Relaxed point defects in Ag2ZnSnS2Se2 (P1)

Each is one defect in a periodic cell, named by the atoms that it adds and removes. Nearby atoms may have rearranged, and its site needn't be the most stable one. Unless it was free, the lattice is the bulk crystal's, which may come from another functional.

Sn in place of one S atom (Ag12S11Se12Sn7Zn6, charge -1, atomic moments summing to 0.6 μB), relaxed in r2SCAN+rVV10:
48
Lattice="8.864 2.9869 5.4979 8.896 -2.962 -5.5629 0.0168 11.8228 0.041" pbc="T T T"
Ag 8.913 -2.771 -5.541
Se 7.287 1.674 -4.326
S 10.587 4.448 -4.012
Se 7.385 7.457 -4.014
Sn 10.351 -1.317 -3.756
Zn 11.911 2.753 -3.048
Zn 5.948 3.081 -2.775
Zn 5.86 8.903 -2.769
Ag 8.835 5.679 -2.656
Ag 8.012 -0.021 -2.563
Zn 11.898 8.752 -2.455
Se 10.531 0.871 -2.168
Se 4.501 1.528 -1.608
S 13.107 4.125 -1.495
S 7.352 4.195 -1.363
Se 4.4 7.483 -1.442
S 13.373 10.146 -1.355
Se 10.369 7.35 -1.236
S 7.116 10.058 -1.149
Ag 12.082 0.2 -0.169
Sn 9.135 2.776 -0.201
Ag 6.408 6.205 -0.186
Sn 3.013 2.976 -0.092
Sn 14.737 2.982 -0.111
Ag 0.387 6.031 -0.064
Ag 6.142 0.319 0.03
Sn 14.896 8.867 0.022
Ag 12.097 5.776 0.14
Sn 2.939 8.905 0.085
Sn 8.879 8.922 0.103
Se 4.599 4.638 1.077
Se 10.287 10.627 1.343
S 13.458 1.532 1.389
S 13.492 7.441 1.39
S 7.616 1.617 1.511
Se 10.214 4.537 1.465
Se 4.348 10.525 1.454
S 7.559 7.522 1.574
Ag 5.688 2.828 2.6
Ag 11.778 8.842 2.565
Ag 11.669 2.779 2.73
Zn 8.918 6.052 2.785
Ag 5.677 8.716 2.845
Zn 8.834 11.975 2.818
Se 7.333 4.557 3.956
S 10.39 7.348 3.995
Se 7.441 10.389 4.07
S 10.236 13.209 4.269

Sn in place of one Se atom (Ag12S12Se11Sn7Zn6, charge -2), loosely relaxed in r2SCAN+rVV10:
48
Lattice="8.864 2.9869 5.4979 8.896 -2.962 -5.5629 0.0168 11.8228 0.041" pbc="T T T"
S 10.308 -1.729 -4.48
S 10.729 4.266 -4.116
Se 7.311 1.593 -3.977
Se 7.27 7.305 -4.003
Ag 9.003 -0.237 -3.01
Zn 11.666 8.937 -2.978
Ag 8.937 5.514 -2.898
Zn 5.911 8.952 -2.758
Zn 5.903 3.002 -2.609
Zn 12.185 3.098 -2.634
Se 10.434 1.618 -1.63
Se 10.247 7.504 -1.585
S 13.158 10.095 -1.465
S 7.305 10.347 -1.518
Se 4.259 1.789 -1.382
Se 4.516 7.44 -1.421
S 7.366 4.315 -1.34
S 13.166 4.551 -1.158
Ag 5.839 0.13 -0.192
Ag 12.151 0.222 -0.17
Sn 8.829 9.06 -0.154
Sn 8.932 2.958 -0.065
Sn 14.721 8.843 -0.052
Sn 14.738 3.057 0.043
Sn 2.96 8.829 0.02
Ag 0.109 5.916 0.058
Ag 5.983 5.886 0.129
Ag 11.737 6.239 0.116
Sn 2.803 3.292 0.306
S 7.651 1.309 1.202
S 7.549 7.599 1.255
Se 10.387 10.49 1.265
Se 10.297 4.471 1.425
S 13.525 7.377 1.439
Se 4.354 10.4 1.443
S 13.393 1.556 1.516
Se 5.009 4.516 2.129
Zn 8.915 6.272 2.558
Ag 11.841 8.762 2.652
Zn 8.951 11.833 2.703
Ag 5.837 8.627 2.811
Ag 11.762 2.843 2.958
Ag 6.369 2.21 3.163
Sn 7.256 4.714 3.654
S 10.243 7.414 3.966
Se 7.414 10.442 4.044
S 10.239 13.077 4.186
Ag 8.46 2.855 5.158

Sn in place of one Se atom (Ag12S12Se11Sn7Zn6, charge -1, atomic moments summing to 0.7 μB), loosely relaxed in r2SCAN+rVV10:
48
Lattice="8.864 2.9869 5.4979 8.896 -2.962 -5.5629 0.0168 11.8228 0.041" pbc="T T T"
Ag 8.983 3.002 -5.479
S 10.332 -1.723 -4.43
S 10.731 4.28 -4.113
Se 7.287 7.37 -4.089
Se 7.333 1.597 -3.948
Ag 8.984 -0.266 -2.966
Ag 8.905 5.552 -2.958
Zn 11.682 8.915 -2.935
Zn 5.915 8.945 -2.764
Zn 5.901 3.027 -2.622
Zn 12.175 3.128 -2.622
Se 10.444 1.615 -1.64
Se 10.233 7.487 -1.576
Se 4.464 7.432 -1.484
S 7.297 10.314 -1.479
Se 4.274 1.745 -1.425
S 7.375 4.338 -1.365
S 13.139 10.114 -1.435
S 13.152 4.578 -1.142
Ag 5.866 0.137 -0.176
Ag 12.119 0.233 -0.131
Sn 8.927 2.965 -0.101
Sn 8.839 9.041 -0.129
Sn 14.753 3.122 0.038
Ag 6.02 5.973 0.033
Sn 2.973 8.833 0.021
Sn 14.7 8.837 -0.038
Ag 11.72 6.254 0.136
Sn 2.873 3.201 0.305
S 7.669 1.327 1.207
S 7.571 7.57 1.31
Se 10.387 10.469 1.296
Se 10.319 4.429 1.43
Se 4.365 10.406 1.444
S 13.448 1.572 1.477
S 13.492 7.409 1.48
Se 5.029 4.611 2.052
Zn 9.033 6.231 2.469
Ag 11.708 8.681 2.727
Zn 8.95 11.828 2.715
Ag 5.825 8.626 2.813
Ag 11.789 2.776 2.941
Ag 6.299 2.166 3.086
Sn 7.199 4.688 3.628
Se 7.393 10.446 4.044
S 10.166 7.305 4.092
S 10.244 13.076 4.186
Ag 8.541 2.938 5.155

Sn in place of one Ag atom (Ag11S12Se12Sn7Zn6, charge +3), relaxed in r2SCAN+rVV10:
48
Lattice="8.864 2.9869 5.4979 8.896 -2.962 -5.5629 0.0168 11.8228 0.041" pbc="T T T"
S 10.482 -1.559 -4.202
Se 7.387 1.56 -4.124
S 10.571 4.442 -4.085
Se 7.328 7.456 -4.051
Ag 8.845 -0.196 -2.814
Zn 5.963 3.026 -2.781
Zn 11.833 2.998 -2.76
Ag 8.865 5.67 -2.755
Zn 11.844 8.837 -2.69
Zn 5.906 9.041 -2.603
Se 4.457 1.542 -1.543
Se 10.343 1.547 -1.528
Se 4.392 7.493 -1.509
S 7.299 4.315 -1.4
S 13.274 4.259 -1.422
Se 10.334 7.45 -1.442
S 13.191 10.237 -1.409
S 7.377 10.232 -1.325
Sn 2.983 3.013 -0.124
Sn 8.852 3.005 -0.07
Sn 14.719 8.851 -0.148
Sn 0.039 0.016 -0.005
Ag 11.952 0.117 -0.032
Ag 6.118 0.164 -0.043
Ag 0.178 6.037 0.025
Ag 6.05 6.042 -0.026
Ag 12.071 6.037 -0.035
Sn 14.72 3.038 0.069
Sn 3.041 8.868 0.139
Sn 8.859 8.89 0.059
Se 10.345 4.503 1.34
S 13.466 1.472 1.416
S 7.562 1.575 1.416
Se 4.332 4.51 1.406
S 13.531 7.466 1.429
Se 4.427 10.503 1.448
S 7.553 7.388 1.467
Se 10.307 10.447 1.454
Zn 8.992 6.016 2.631
Ag 5.778 2.76 2.694
Ag 11.76 2.77 2.724
Ag 11.745 8.647 2.729
Zn 8.801 11.897 2.674
Ag 5.843 8.697 2.762
Se 7.393 4.519 4.021
Se 7.415 10.442 4.029
S 10.223 7.266 4.136
S 10.236 13.201 4.186

Sn in place of one Ag atom (Ag11S12Se12Sn7Zn6, charge +1), relaxed in r2SCAN+rVV10:
48
Lattice="8.864 2.9869 5.4979 8.896 -2.962 -5.5629 0.0168 11.8228 0.041" pbc="T T T"
Se 7.339 1.559 -4.142
S 10.571 4.4 -4.089
Se 7.267 7.408 -4.053
S 10.709 -1.307 -3.989
Ag 8.772 -0.211 -2.846
Zn 11.846 2.987 -2.756
Ag 8.835 5.657 -2.808
Zn 5.949 2.999 -2.746
Zn 11.917 8.902 -2.74
Zn 5.888 8.984 -2.712
Se 10.337 7.479 -1.567
Se 4.437 1.566 -1.476
Se 10.325 1.55 -1.519
Se 4.483 7.421 -1.484
S 7.332 4.268 -1.379
S 13.158 4.356 -1.411
S 7.324 10.208 -1.38
S 13.25 10.185 -1.351
Ag 11.988 0.136 -0.06
Sn 0.15 0.117 -0.044
Ag 6.118 0.147 -0.03
Sn 8.871 2.983 -0.013
Sn 3.03 3.073 -0.005
Sn 14.667 3.084 -0.017
Ag 0.157 6.02 0.014
Ag 6.164 6.034 -0.008
Ag 11.92 6.064 -0.007
Sn 14.744 8.818 -0.031
Sn 8.876 8.894 -0.045
Sn 3.013 8.788 0.051
S 13.452 1.537 1.407
Se 10.273 4.529 1.438
Se 4.445 4.579 1.433
S 13.48 7.376 1.447
S 7.602 7.46 1.442
Se 4.388 10.449 1.384
Se 10.31 10.421 1.368
S 7.594 1.516 1.45
Ag 5.803 2.698 2.722
Zn 8.898 6.056 2.738
Ag 5.8 8.665 2.719
Ag 11.751 8.685 2.727
Zn 8.843 11.812 2.715
Ag 11.729 2.804 2.784
Se 7.196 4.69 3.92
Se 7.36 10.406 4.037
S 10.35 12.984 4.075
S 10.27 7.269 4.16

Sn in place of one Ag atom (Ag11S12Se12Sn7Zn6, charge +2, atomic moments summing to 0.7 μB), loosely relaxed in r2SCAN+rVV10:
48
Lattice="8.864 2.9869 5.4979 8.896 -2.962 -5.5629 0.0168 11.8228 0.041" pbc="T T T"
S 10.613 -1.438 -4.115
Se 7.365 1.556 -4.135
S 10.567 4.423 -4.086
Se 7.277 7.415 -4.038
Ag 8.825 -0.204 -2.842
Zn 5.955 3.013 -2.768
Zn 11.834 2.997 -2.759
Ag 8.847 5.669 -2.786
Zn 11.888 8.872 -2.721
Zn 5.899 9.014 -2.661
Se 10.337 1.549 -1.52
Se 4.449 1.553 -1.513
Se 4.427 7.47 -1.493
Se 10.339 7.469 -1.511
S 7.314 4.291 -1.39
S 13.223 4.308 -1.428
S 7.356 10.225 -1.362
S 13.219 10.21 -1.376
Sn 3.015 3.042 -0.064
Sn 14.729 8.835 -0.079
Sn 0.068 0.047 0.011
Ag 11.965 0.122 -0.036
Ag 6.116 0.152 -0.036
Sn 8.857 2.99 -0.041
Sn 14.7 3.062 0.018
Ag 0.169 6.026 0.019
Ag 6.098 6.041 -0.019
Ag 11.997 6.037 -0.034
Sn 8.872 8.899 0.003
Sn 3.01 8.841 0.092
S 7.574 1.544 1.437
S 13.466 1.507 1.404
Se 4.389 4.549 1.422
Se 10.308 4.512 1.389
S 7.582 7.425 1.443
S 13.494 7.41 1.433
Se 10.304 10.437 1.424
Se 4.412 10.468 1.415
Ag 5.785 2.734 2.714
Ag 11.75 2.779 2.749
Zn 8.945 6.035 2.681
Ag 5.836 8.684 2.739
Ag 11.751 8.665 2.731
Zn 8.826 11.869 2.709
Se 7.302 4.6 3.971
Se 7.389 10.429 4.039
S 10.25 7.263 4.15
S 10.288 13.109 4.144

Sn in place of one Zn atom (Ag12S12Se12Sn7Zn5, charge +2), loosely relaxed in r2SCAN+rVV10:
48
Lattice="8.864 2.9869 5.4979 8.896 -2.962 -5.5629 0.0168 11.8228 0.041" pbc="T T T"
S 10.537 -1.461 -4.097
Se 7.351 1.583 -4.124
S 10.512 4.508 -4.115
Se 7.362 7.476 -4.132
Ag 8.748 -0.241 -2.859
Zn 5.898 3.01 -2.769
Sn 11.866 2.977 -2.787
Zn 11.842 8.928 -2.755
Ag 8.75 5.747 -2.735
Zn 5.956 8.896 -2.738
Se 4.441 1.521 -1.508
Se 4.418 7.444 -1.508
Se 10.34 7.482 -1.508
Se 10.307 1.489 -1.427
S 7.296 4.265 -1.383
S 7.315 10.184 -1.363
S 13.246 10.18 -1.398
S 13.283 4.341 -1.339
Sn 2.874 2.888 -0.075
Ag 6.173 6.125 -0.091
Sn 3.014 8.956 -0.05
Ag 0.15 0.127 -0.012
Ag 6.08 0.084 -0.023
Sn 14.86 2.926 0.018
Ag 0.148 6.017 -0.004
Ag 11.969 6.106 0.004
Sn 8.868 8.907 -0.006
Sn 14.799 8.904 -0.026
Sn 8.799 3.049 0.065
Ag 12.084 11.868 0.051
Se 4.449 4.481 1.294
S 7.562 1.485 1.425
S 13.502 1.508 1.423
Se 10.314 4.545 1.409
S 13.512 7.436 1.424
Se 10.292 10.457 1.403
S 7.596 7.434 1.455
Se 4.378 10.445 1.452
Ag 11.741 2.746 2.715
Ag 5.859 8.711 2.726
Ag 11.734 8.673 2.685
Ag 5.851 2.727 2.774
Zn 8.882 6.018 2.751
Zn 8.887 11.897 2.779
Se 7.373 4.54 3.987
Se 7.388 10.449 4.042
S 10.26 7.279 4.134
S 10.249 13.177 4.168
